Relaxed structures from a DFT study of an O vacancy holding one H in amorphous In-Ga-Zn oxide (In:Ga:Zn = 2:1:1)

They can include metastable forms and reference structures, such as a clean host or a free molecule. Learned potentials proposed many of the starting structures, and made any amorphous part.

A periodic cell (Ga18HIn36O98Zn18, charge +1), relaxed in HSE06:
171
Lattice="12.996 0 0 0 12.996 0 0 0 12.996" pbc="T T T"
O 3.284 1.085 0.072
O 10.38 2.3 0.13
O 3.027 6.283 0.074
O 5.318 8.413 0.093
Zn 4.138 11.645 0.162
O 10.96 12.607 0.238
In 10.572 6.573 0.385
In 7.344 8.574 0.515
O 8.361 12.646 0.476
In 12.08 3.632 0.931
O 5.52 12.84 0.864
In 4.846 6.693 1.108
Ga 9.723 0.75 1.203
O 9.033 7.668 1.215
O 1.069 10.409 1.238
Zn 5.87 3.919 1.348
Zn 8.697 3.888 1.304
Zn 2.524 4.427 1.353
O 0.615 5.107 1.427
Ga 2.561 9.068 1.469
O 8.216 2.016 1.573
O 10.429 4.772 1.717
Zn 7.028 11.999 1.824
O 1.097 0.403 1.876
In 4.221 1.23 1.936
O 1.175 7.846 1.898
O 7.05 10.123 1.906
O 3.683 10.66 1.882
O 11.559 7.364 2.131
O 4.189 5.194 2.405
O 6.464 7.467 2.359
O 3.819 8.089 2.466
O 2.768 2.879 2.56
O 7.323 4.528 2.561
In 12.784 9.414 2.621
O 10.834 10.134 2.592
In 2.063 11.792 2.723
O 12.185 2.497 2.764
In 5.332 9.474 2.789
O 5.477 2.544 2.906
O 10.076 0.397 3
In 9.842 8.32 2.961
In 0.183 6.388 3.179
In 1.129 1.907 3.401
Ga 7.211 6.161 3.373
In 7.395 1.98 3.484
Ga 10.198 4.965 3.529
O 6.872 12.922 3.525
O 3.274 0.332 3.673
Ga 10.832 1.863 3.818
Zn 4.176 3.708 3.756
Zn 3.64 6.588 3.847
Zn 10.288 11.541 3.76
O 9.012 6.33 3.926
O 0.924 10.678 3.942
O 9.598 3.284 4.087
O 11.772 5.31 4.349
O 1.841 6.092 4.413
O 12.909 8.165 4.513
O 5.915 10.11 4.695
O 9.694 8.786 4.93
Ga 6.837 11.765 4.945
O 6.425 6.51 5.034
O 0.955 3.136 5.127
O 0.992 0.562 5.277
O 3.667 7.907 5.288
O 8.668 11.55 5.271
O 4.194 4.631 5.403
O 11.454 11.304 5.396
Ga 2.9 0.449 5.521
O 7.406 2.371 5.515
O 10.88 1.435 5.614
In 11.586 9.11 5.823
In 0.538 11.544 5.807
In 2.103 4.626 5.909
Zn 8.857 6.955 5.862
In 1.65 7.856 5.894
In 5.56 8.374 5.894
O 2.774 11.691 6.088
Zn 12.792 2.038 6.234
Ga 11.823 5.536 6.178
Zn 10.223 12.663 6.238
In 9.295 3.144 6.253
Zn 8.886 9.959 6.337
O 5.819 12.492 6.319
In 6.075 5.063 6.503
O 10.728 6.954 6.577
O 3.777 1.562 6.721
In 5.917 1.589 6.729
O 0.471 6.084 6.725
O 7.617 8.482 6.675
O 0.608 9.552 6.784
O 11.248 3.961 6.896
O 8.274 4.998 6.883
In 4.33 11.374 7.368
O 4.774 9.317 7.647
O 10.49 9.609 7.618
O 5.537 3.532 7.792
O 2.269 4.451 7.944
O 5.902 6.732 7.963
O 2.301 7.484 7.971
O 9.573 12.454 7.991
O 12.638 1.842 8.147
O 12.75 11.911 8.088
O 9.518 2.724 8.334
Zn 10.697 7.78 8.294
Ga 7.165 8.014 8.377
O 7.058 1.384 8.473
In 3.565 3.036 8.595
Ga 11.424 3.131 8.666
In 1.123 10.369 8.663
Zn 8.924 4.664 8.803
In 1.009 6.015 8.775
Ga 3.65 8.364 8.797
O 2.392 12.157 8.827
In 10.935 11.236 9.003
O 8.878 7.399 9.085
In 0.906 0.559 9.168
O 5.114 11.677 9.245
In 8.886 0.883 9.359
O 12.533 4.478 9.514
O 12.086 7.194 9.534
Zn 5.827 0.374 9.579
Zn 6.583 3.051 9.584
Zn 5.426 5.867 9.62
H 8.967 6.553 9.556
O 7.42 9.32 9.588
O 2.724 9.631 9.783
O 4.889 1.983 9.988
O 2.07 2.245 10
O 7.178 4.891 10.035
O 4.195 4.567 10.275
O 4.381 7.516 10.318
O 12.873 10.049 10.319
Ga 11.129 5.634 10.418
Zn 3.395 11.459 10.361
O 10.934 2.599 10.508
O 10.287 9.83 10.578
O 10.205 12.681 10.555
In 6.543 10.78 10.664
Ga 8.782 8.567 10.841
O 1.448 5.811 10.877
Ga 11.761 8.566 10.861
O 7.156 12.718 10.903
O 8.115 2.177 11.033
In 0.81 3.634 11.019
O 0.245 0.065 11.093
O 10.298 7.394 11.43
Ga 3.171 5.431 11.476
Ga 9.546 3.177 11.611
O 4.765 10.517 11.628
In 11.521 0.97 11.718
In 3.974 2.498 11.735
O 7.582 7.359 11.674
Ga 4.177 8.742 11.711
Ga 7.351 5.555 11.807
O 8.116 9.988 12.057
In 1.025 10.157 12.1
O 2.407 11.741 12.1
O 11.842 5.271 12.214
In 9.586 11.446 12.153
O 2.554 3.838 12.382
O 12.757 8.373 12.398
O 8.848 4.665 12.473
In 6.992 1.031 12.614
O 0.113 2.389 12.565
O 2.568 8.807 12.597
In 1.352 0.527 12.818
O 5.918 5.324 12.914
O 5.654 2.548 12.964
In 0.938 6.781 12.985

A periodic cell (Ga18HIn36O98Zn18, charge +1), relaxed in r2SCAN:
171
Lattice="12.996 0 0 0 12.996 0 0 0 12.996" pbc="T T T"
O 5.626 2.526 0.038
O 3.295 0.999 0.077
O 10.38 2.285 0.077
O 3.028 6.241 0.128
O 5.306 8.444 0.14
Zn 4.136 11.684 0.138
O 11.018 12.593 0.232
In 10.549 6.508 0.386
O 8.404 12.616 0.444
In 7.347 8.588 0.507
O 5.583 12.817 0.82
In 12.085 3.597 0.92
In 4.841 6.705 1.143
Ga 9.754 0.733 1.179
O 9.005 7.619 1.198
O 1.07 10.413 1.187
Zn 8.687 3.867 1.281
Zn 5.859 3.927 1.4
Zn 2.539 4.448 1.367
O 0.615 5.082 1.441
O 8.209 1.996 1.524
Ga 2.552 9.072 1.458
O 10.425 4.733 1.715
O 3.695 10.673 1.843
Zn 7.076 11.979 1.804
O 1.053 0.394 1.858
In 4.295 1.225 1.916
O 1.16 7.841 1.877
O 7.113 10.107 1.957
O 11.545 7.365 2.104
O 6.452 7.468 2.406
O 2.804 2.887 2.54
O 4.221 5.194 2.455
O 3.792 8.102 2.491
O 10.801 10.181 2.523
O 7.354 4.514 2.582
In 12.759 9.421 2.572
In 2.062 11.794 2.695
O 12.17 2.482 2.762
In 5.332 9.486 2.79
O 5.499 2.552 2.948
In 9.817 8.36 2.913
O 10.039 0.4 2.998
In 0.164 6.378 3.174
In 1.142 1.916 3.358
Ga 7.236 6.157 3.383
In 7.439 1.976 3.481
Ga 10.196 4.951 3.525
O 6.846 12.925 3.488
O 3.285 0.339 3.632
Ga 10.832 1.842 3.831
Zn 4.178 3.69 3.792
Zn 10.213 11.516 3.778
O 9.054 6.363 3.884
Zn 3.656 6.567 3.861
O 0.917 10.656 3.905
O 9.583 3.268 4.094
O 11.772 5.26 4.362
O 1.839 6.102 4.412
O 12.879 8.156 4.478
O 5.88 10.138 4.705
O 9.647 8.915 4.884
Ga 6.82 11.777 4.926
O 0.955 3.151 5.099
O 6.623 6.536 5.123
O 0.983 0.566 5.211
O 3.696 7.859 5.306
O 8.663 11.616 5.252
O 4.22 4.676 5.405
O 11.431 11.305 5.387
Ga 2.898 0.455 5.475
O 7.396 2.381 5.519
O 10.9 1.431 5.635
Zn 8.807 7.228 5.71
In 11.567 9.089 5.809
In 0.524 11.544 5.768
In 2.098 4.636 5.914
In 1.647 7.854 5.869
In 5.56 8.405 5.944
O 2.751 11.69 6.021
Zn 12.844 1.991 6.189
Ga 11.768 5.546 6.188
In 9.264 3.166 6.268
O 5.803 12.511 6.305
Zn 10.243 12.679 6.271
In 6.107 5.058 6.543
O 10.637 6.966 6.503
Zn 8.921 10.123 6.466
O 3.737 1.567 6.702
In 5.886 1.603 6.72
O 0.425 6.095 6.72
O 7.614 8.631 6.672
O 0.604 9.544 6.737
O 11.156 4.003 6.987
O 8.214 4.806 7.139
In 4.287 11.419 7.359
O 4.678 9.36 7.646
O 10.524 9.56 7.623
O 5.505 3.515 7.811
O 5.899 6.775 7.936
O 2.25 4.483 7.955
O 2.259 7.535 7.984
O 12.797 11.926 8.032
O 9.51 12.197 7.964
O 12.724 1.858 8.098
O 9.651 2.278 8.244
Zn 10.58 7.707 8.279
Ga 7.27 7.973 8.348
O 7.051 1.381 8.471
In 3.556 3.076 8.63
In 1.152 10.338 8.607
H 9.114 2.913 8.748
Ga 11.52 3.123 8.662
In 0.981 6.051 8.783
Ga 3.629 8.381 8.822
O 2.466 12.13 8.773
Zn 8.86 5.275 8.995
In 11.026 11.144 9.028
In 0.961 0.542 9.133
O 8.84 7.255 9.061
O 5.152 11.661 9.238
In 8.739 0.548 9.404
O 12.565 4.491 9.512
O 12.056 7.165 9.483
Zn 5.756 0.386 9.574
Zn 6.609 3.074 9.569
Zn 5.422 5.923 9.622
O 7.44 9.286 9.577
O 2.68 9.623 9.853
O 4.917 2.01 10.023
O 2.088 2.23 10.025
O 7.113 4.914 10.08
O 12.814 10.05 10.219
O 4.19 4.598 10.265
O 4.383 7.529 10.331
Zn 3.431 11.448 10.347
Ga 11.108 5.62 10.429
O 10.981 2.624 10.466
O 10.266 9.728 10.589
O 10.242 12.581 10.55
In 6.582 10.749 10.663
Ga 8.774 8.416 10.761
Ga 11.748 8.518 10.816
O 7.192 12.72 10.841
O 1.456 5.847 10.904
O 0.245 0.017 11.035
O 8.14 2.177 10.979
In 0.802 3.647 11.044
O 10.317 7.282 11.418
Ga 3.181 5.434 11.497
Ga 9.564 3.202 11.552
O 4.784 10.527 11.628
In 11.52 0.953 11.666
O 7.544 7.347 11.701
Ga 4.19 8.755 11.728
In 3.957 2.466 11.764
Ga 7.318 5.548 11.843
O 8.122 9.959 12.046
In 1.042 10.129 12.019
O 2.41 11.721 12.048
O 11.881 5.212 12.212
In 9.663 11.338 12.203
O 12.763 8.387 12.341
O 2.545 3.826 12.39
O 8.848 4.667 12.473
In 7.036 1.054 12.613
O 0.122 2.338 12.554
O 2.567 8.767 12.59
In 1.332 0.481 12.798
O 5.896 5.307 12.958
In 0.926 6.771 12.973

A periodic cell (Ga18HIn36O98Zn18, charge +1), relaxed in HSE06:
171
Lattice="12.996 0 0 0 12.996 0 0 0 12.996" pbc="T T T"
O 3.292 1.072 0.071
O 10.372 2.282 0.077
O 3.019 6.282 0.098
O 5.319 8.413 0.117
Zn 4.145 11.644 0.141
O 10.977 12.591 0.217
In 10.552 6.535 0.4
O 8.378 12.636 0.434
In 7.35 8.588 0.5
O 5.548 12.841 0.81
In 12.075 3.618 0.918
In 4.836 6.697 1.137
Ga 9.74 0.736 1.182
O 9.031 7.673 1.206
O 1.072 10.404 1.202
Zn 8.699 3.863 1.3
Zn 5.884 3.908 1.365
Zn 2.528 4.432 1.376
O 0.613 5.091 1.453
Ga 2.558 9.065 1.455
O 8.228 1.996 1.57
O 10.424 4.75 1.723
Zn 7.038 11.99 1.788
O 1.09 0.403 1.853
In 4.247 1.211 1.926
O 1.165 7.843 1.889
O 7.063 10.117 1.911
O 3.691 10.661 1.853
O 11.555 7.356 2.121
O 4.175 5.2 2.437
O 6.452 7.462 2.389
O 3.803 8.1 2.48
O 2.783 2.867 2.563
O 7.341 4.525 2.573
In 12.788 9.42 2.598
O 10.845 10.168 2.551
In 2.064 11.789 2.684
O 12.164 2.49 2.754
In 5.333 9.473 2.787
O 5.487 2.543 2.895
In 9.852 8.362 2.924
O 10.07 0.398 2.99
In 0.171 6.387 3.191
In 1.116 1.917 3.365
Ga 7.225 6.16 3.383
In 7.399 1.944 3.477
Ga 10.201 4.968 3.534
O 6.843 12.902 3.494
O 3.311 0.292 3.63
Ga 10.822 1.856 3.828
Zn 4.186 3.697 3.768
Zn 10.264 11.529 3.778
O 9.04 6.367 3.89
Zn 3.63 6.581 3.857
O 0.933 10.67 3.906
O 9.604 3.293 4.121
O 11.77 5.29 4.372
O 1.826 6.099 4.434
O 12.899 8.169 4.502
O 5.898 10.11 4.692
O 9.688 8.903 4.886
Ga 6.828 11.756 4.929
O 0.949 3.139 5.106
O 6.564 6.519 5.103
O 1.002 0.554 5.202
O 3.682 7.871 5.307
O 8.67 11.599 5.25
O 4.207 4.65 5.402
O 11.46 11.306 5.401
Ga 2.914 0.441 5.464
O 7.405 2.34 5.503
O 10.907 1.424 5.622
Zn 8.843 7.227 5.711
In 11.59 9.101 5.824
In 0.549 11.535 5.767
In 2.098 4.618 5.908
In 1.649 7.843 5.9
In 5.554 8.39 5.932
O 2.757 11.694 6.053
Zn 12.838 1.971 6.192
Ga 11.771 5.542 6.201
In 9.253 3.172 6.269
O 5.814 12.488 6.309
Zn 10.246 12.674 6.275
Zn 8.929 10.095 6.441
In 6.085 5.062 6.543
O 10.653 6.966 6.522
O 3.766 1.554 6.668
In 5.894 1.589 6.714
O 0.424 6.084 6.736
O 7.617 8.603 6.656
O 0.624 9.556 6.759
O 11.14 4.007 6.997
O 8.189 4.792 7.126
In 4.302 11.402 7.356
O 4.686 9.35 7.629
O 10.532 9.564 7.617
O 5.497 3.509 7.795
O 2.249 4.465 7.94
O 5.907 6.767 7.933
O 2.274 7.494 7.984
O 9.508 12.211 7.972
O 12.726 1.865 8.105
O 12.765 11.928 8.069
O 9.646 2.28 8.234
Zn 10.591 7.714 8.294
Ga 7.274 7.968 8.338
O 7.045 1.373 8.462
In 3.559 3.085 8.631
In 1.128 10.374 8.632
Ga 11.519 3.128 8.67
H 9.126 2.909 8.752
In 0.986 6.028 8.784
Ga 3.621 8.386 8.805
O 2.427 12.153 8.796
Zn 8.842 5.281 8.99
In 11 11.147 9.026
O 8.841 7.262 9.061
In 0.943 0.558 9.153
O 5.127 11.666 9.235
In 8.738 0.556 9.394
O 12.566 4.483 9.533
O 12.062 7.169 9.504
Zn 5.756 0.387 9.566
Zn 6.597 3.073 9.555
Zn 5.414 5.931 9.624
O 7.424 9.27 9.579
O 2.677 9.633 9.812
O 4.9 2.009 10.01
O 2.085 2.248 10.013
O 7.099 4.914 10.086
O 4.176 4.606 10.263
O 4.378 7.545 10.314
O 12.836 10.059 10.269
Zn 3.411 11.445 10.348
Ga 11.116 5.628 10.45
O 10.968 2.612 10.465
O 10.232 12.588 10.547
O 10.275 9.728 10.57
In 6.569 10.74 10.638
Ga 8.78 8.415 10.761
Ga 11.761 8.526 10.834
O 7.187 12.699 10.823
O 1.445 5.819 10.899
O 8.148 2.151 10.958
In 0.823 3.639 11.04
O 0.248 0.068 11.063
O 10.324 7.304 11.436
Ga 9.552 3.189 11.547
Ga 3.169 5.441 11.495
O 4.789 10.514 11.615
In 11.508 0.957 11.677
O 7.573 7.336 11.719
Ga 4.197 8.745 11.725
In 3.99 2.503 11.759
Ga 7.317 5.54 11.847
O 8.123 9.962 12.029
In 1.045 10.137 12.05
O 2.41 11.739 12.07
O 11.867 5.239 12.244
In 9.628 11.361 12.178
O 2.567 3.838 12.397
O 12.786 8.371 12.35
O 8.825 4.634 12.475
In 7.027 1.034 12.58
O 0.114 2.373 12.559
O 2.584 8.806 12.59
In 1.352 0.522 12.797
O 5.693 2.547 12.951
O 5.886 5.313 12.952
In 0.917 6.758 12.992

A periodic cell (Ga18HIn36O98Zn18, charge +1), relaxed in r2SCAN:
171
Lattice="12.996 0 0 0 12.996 0 0 0 12.996" pbc="T T T"
O 5.644 2.521 0.038
O 3.316 1.015 0.059
O 10.373 2.277 0.118
O 3.007 6.242 0.115
Zn 4.156 11.652 0.13
O 5.305 8.43 0.152
O 10.996 12.567 0.263
In 10.514 6.486 0.392
In 7.342 8.587 0.515
O 8.392 12.615 0.456
O 5.585 12.801 0.802
In 12.069 3.591 0.927
In 4.821 6.696 1.148
Ga 9.74 0.725 1.207
O 8.98 7.596 1.223
O 1.072 10.408 1.165
Zn 8.678 3.852 1.289
Zn 5.863 3.919 1.411
Zn 2.538 4.423 1.356
O 0.615 5.066 1.43
Ga 2.553 9.061 1.444
O 8.2 1.99 1.54
O 10.408 4.719 1.743
O 1.064 0.389 1.847
O 3.7 10.651 1.832
Zn 7.063 11.963 1.801
In 4.306 1.21 1.899
O 1.152 7.84 1.854
O 7.106 10.094 1.972
O 11.547 7.382 2.075
O 4.204 5.174 2.444
O 6.428 7.457 2.423
O 2.8 2.868 2.547
O 3.775 8.088 2.5
In 12.751 9.421 2.544
O 10.8 10.191 2.541
O 7.359 4.516 2.602
In 2.065 11.778 2.671
O 12.153 2.474 2.764
In 5.324 9.467 2.804
O 5.496 2.544 2.938
In 9.823 8.364 2.912
O 10.015 0.408 3.031
In 0.179 6.383 3.131
In 1.124 1.918 3.34
Ga 7.244 6.163 3.392
In 7.427 1.948 3.481
O 6.829 12.905 3.487
O 3.333 0.284 3.599
Ga 10.151 4.913 3.555
Zn 4.179 3.676 3.787
Zn 10.175 11.511 3.804
Ga 10.828 1.846 3.857
O 9.065 6.37 3.897
Zn 3.66 6.547 3.871
O 0.933 10.621 3.886
O 9.569 3.248 4.187
O 11.783 5.24 4.295
O 1.832 6.096 4.401
O 12.848 8.124 4.495
O 5.872 10.127 4.715
O 9.628 8.961 4.873
Ga 6.813 11.767 4.933
O 0.94 3.152 5.097
O 6.655 6.555 5.145
O 1.017 0.547 5.155
O 3.699 7.844 5.317
O 8.657 11.639 5.269
Ga 2.934 0.427 5.426
O 4.232 4.697 5.381
O 11.45 11.329 5.384
O 7.319 2.375 5.505
O 10.982 1.436 5.648
Zn 8.778 7.301 5.688
In 0.55 11.532 5.739
In 11.55 9.138 5.795
In 2.116 4.622 5.899
In 1.652 7.863 5.867
Ga 11.83 5.723 6.038
In 5.552 8.412 5.972
O 2.756 11.676 6.007
Zn 12.921 1.915 6.186
O 5.779 12.502 6.303
Zn 10.311 12.705 6.316
In 9.145 3.012 6.378
In 6.127 5.058 6.543
O 10.626 7.021 6.484
Zn 8.914 10.192 6.538
O 3.712 1.576 6.654
In 5.838 1.592 6.725
O 0.455 6.108 6.702
O 7.611 8.674 6.697
O 0.603 9.554 6.725
O 11.045 4.277 7.023
O 8.226 4.776 7.177
In 4.273 11.421 7.375
H 10.382 4.829 7.487
O 10.531 9.578 7.633
O 4.645 9.361 7.663
O 5.494 3.522 7.801
O 2.249 4.488 7.943
O 5.906 6.772 7.934
O 2.223 7.539 8.003
O 12.798 11.955 8.028
O 9.51 12.19 7.963
O 12.797 1.919 8.086
O 9.792 2.29 8.214
Zn 10.563 7.729 8.284
O 7.094 1.404 8.42
Ga 7.282 7.96 8.354
In 3.561 3.097 8.648
In 1.14 10.35 8.597
Ga 11.453 2.99 8.741
In 0.95 6.024 8.777
Ga 3.594 8.384 8.839
O 2.474 12.127 8.761
In 11.027 11.16 9.049
In 0.976 0.546 9.132
Zn 8.806 5.217 9.079
O 8.841 7.23 9.068
O 5.161 11.689 9.24
In 8.863 0.716 9.344
Zn 6.662 3.067 9.533
O 12.509 4.442 9.499
O 12.037 7.145 9.477
Zn 5.846 0.397 9.556
Zn 5.411 5.929 9.62
O 7.433 9.266 9.591
O 2.653 9.637 9.866
O 4.944 2.005 10.001
O 2.1 2.228 10.027
O 7.086 4.912 10.106
O 12.796 10.056 10.2
O 4.182 4.598 10.264
O 4.366 7.523 10.33
Zn 3.45 11.455 10.342
Ga 11.088 5.602 10.431
O 10.258 12.605 10.547
O 11.005 2.574 10.552
O 10.256 9.726 10.589
In 6.604 10.771 10.643
Ga 8.769 8.41 10.773
Ga 11.739 8.515 10.81
O 7.249 12.727 10.824
O 1.429 5.807 10.889
O 0.265 0.017 11.037
O 8.132 2.192 10.996
In 0.783 3.622 11.038
O 10.314 7.284 11.428
Ga 3.16 5.423 11.493
Ga 9.564 3.189 11.573
O 4.808 10.512 11.611
In 11.54 0.916 11.732
In 3.99 2.477 11.748
O 7.542 7.337 11.716
Ga 4.211 8.748 11.73
Ga 7.308 5.54 11.867
In 1.068 10.121 11.986
O 2.434 11.72 12.043
O 8.115 9.954 12.053
O 11.872 5.21 12.224
In 9.629 11.362 12.178
O 12.79 8.385 12.306
O 2.55 3.812 12.384
O 8.849 4.668 12.49
In 7.038 1.04 12.591
O 0.13 2.33 12.576
O 2.586 8.768 12.582
In 1.366 0.484 12.788
O 5.885 5.298 12.974
In 0.9 6.748 12.957

A periodic cell (Ga18HIn36O98Zn18, charge +1), relaxed in HSE06:
171
Lattice="12.996 0 0 0 12.996 0 0 0 12.996" pbc="T T T"
O 3.306 1.076 0.056
O 10.367 2.273 0.122
O 3.005 6.274 0.086
O 5.318 8.4 0.127
Zn 4.159 11.615 0.133
O 10.953 12.565 0.249
In 10.528 6.518 0.401
In 7.347 8.583 0.505
O 8.366 12.637 0.457
O 5.546 12.82 0.801
In 12.058 3.612 0.921
In 4.822 6.686 1.139
Ga 9.727 0.73 1.214
O 9.009 7.645 1.226
O 1.069 10.399 1.177
Zn 8.687 3.854 1.31
Zn 5.879 3.905 1.385
Zn 2.526 4.41 1.362
O 0.613 5.081 1.43
Ga 2.561 9.055 1.445
O 8.222 1.995 1.592
O 10.409 4.74 1.748
O 1.089 0.396 1.843
O 3.694 10.636 1.84
Zn 7.025 11.972 1.791
In 4.261 1.201 1.906
O 1.161 7.844 1.868
O 7.061 10.1 1.924
O 11.56 7.378 2.093
O 4.169 5.177 2.424
O 6.434 7.45 2.401
O 3.79 8.081 2.487
O 2.779 2.852 2.565
O 7.344 4.524 2.595
In 12.775 9.418 2.567
O 10.839 10.175 2.573
In 2.064 11.774 2.656
O 12.152 2.49 2.756
In 5.328 9.451 2.796
O 5.481 2.531 2.902
In 9.853 8.364 2.922
O 10.052 0.408 3.025
In 0.19 6.392 3.142
In 1.102 1.917 3.348
Ga 7.231 6.163 3.392
In 7.386 1.915 3.48
O 6.828 12.881 3.498
O 3.349 0.243 3.59
Ga 10.162 4.932 3.56
Zn 4.181 3.682 3.767
Zn 10.226 11.529 3.802
Ga 10.828 1.861 3.856
O 9.05 6.369 3.903
Zn 3.638 6.556 3.868
O 0.953 10.629 3.882
O 9.603 3.278 4.218
O 11.786 5.276 4.3
O 1.821 6.09 4.416
O 12.872 8.136 4.52
O 5.891 10.1 4.697
O 9.665 8.934 4.877
Ga 6.822 11.746 4.939
O 1.036 0.533 5.15
O 0.945 3.136 5.105
O 6.596 6.539 5.123
O 3.684 7.855 5.317
O 8.667 11.615 5.262
Ga 2.95 0.413 5.412
O 4.215 4.68 5.378
O 11.483 11.321 5.395
O 7.34 2.33 5.495
O 11.004 1.421 5.631
Zn 8.807 7.273 5.698
In 0.581 11.518 5.73
In 11.574 9.144 5.81
In 2.113 4.608 5.894
In 1.656 7.853 5.896
Ga 11.841 5.727 6.047
In 5.544 8.404 5.957
O 2.767 11.679 6.03
Zn 12.918 1.899 6.191
O 5.797 12.476 6.314
Zn 10.328 12.699 6.316
In 9.133 3.055 6.368
In 6.094 5.07 6.544
O 10.646 7.023 6.504
Zn 8.923 10.136 6.478
O 3.751 1.558 6.612
In 5.855 1.574 6.721
O 0.462 6.103 6.715
O 7.608 8.635 6.677
O 0.625 9.568 6.747
O 11.057 4.287 7.025
O 8.198 4.799 7.144
In 4.282 11.412 7.38
H 10.431 4.838 7.525
O 4.652 9.356 7.645
O 10.532 9.586 7.621
O 5.488 3.515 7.784
O 2.247 4.469 7.931
O 5.906 6.769 7.934
O 2.241 7.5 8.003
O 9.528 12.238 7.973
O 12.782 1.908 8.096
O 12.764 11.952 8.078
O 9.779 2.33 8.194
Zn 10.571 7.741 8.3
Ga 7.278 7.961 8.346
O 7.087 1.399 8.422
In 1.115 10.381 8.624
In 3.566 3.11 8.656
Ga 11.448 2.989 8.751
In 0.957 6.003 8.78
Ga 3.589 8.389 8.821
O 2.44 12.147 8.776
In 10.994 11.166 9.048
Zn 8.787 5.231 9.066
O 8.837 7.246 9.065
In 0.957 0.555 9.152
O 5.135 11.698 9.242
In 8.879 0.75 9.327
Zn 6.646 3.067 9.527
O 12.51 4.427 9.518
O 12.045 7.148 9.493
Zn 5.851 0.397 9.562
Zn 5.406 5.94 9.627
O 7.41 9.254 9.594
O 2.653 9.646 9.825
O 4.928 2.006 9.996
O 2.095 2.242 10.013
O 7.077 4.912 10.107
O 4.172 4.607 10.259
O 4.361 7.538 10.314
O 12.819 10.06 10.255
Zn 3.426 11.451 10.344
Ga 11.091 5.61 10.442
O 10.974 2.549 10.548
O 10.239 12.615 10.55
O 10.263 9.725 10.561
In 6.584 10.76 10.626
Ga 8.773 8.412 10.769
Ga 11.75 8.521 10.826
O 7.225 12.703 10.834
O 1.419 5.781 10.885
O 8.133 2.163 10.981
In 0.802 3.612 11.033
O 0.264 0.064 11.064
O 10.32 7.306 11.441
Ga 3.148 5.423 11.489
Ga 9.547 3.167 11.58
O 4.804 10.499 11.602
In 11.527 0.918 11.743
In 4.016 2.503 11.749
O 7.571 7.327 11.729
Ga 4.212 8.737 11.727
Ga 7.31 5.534 11.869
O 8.118 9.955 12.036
In 1.064 10.126 12.02
O 2.427 11.734 12.062
O 11.844 5.226 12.245
In 9.585 11.392 12.157
O 12.804 8.365 12.32
O 2.569 3.82 12.387
O 8.826 4.633 12.489
In 7.021 1.017 12.566
O 0.12 2.362 12.577
O 2.595 8.799 12.583
In 1.378 0.518 12.789
O 5.694 2.532 12.976
O 5.879 5.3 12.965
In 0.905 6.745 12.972
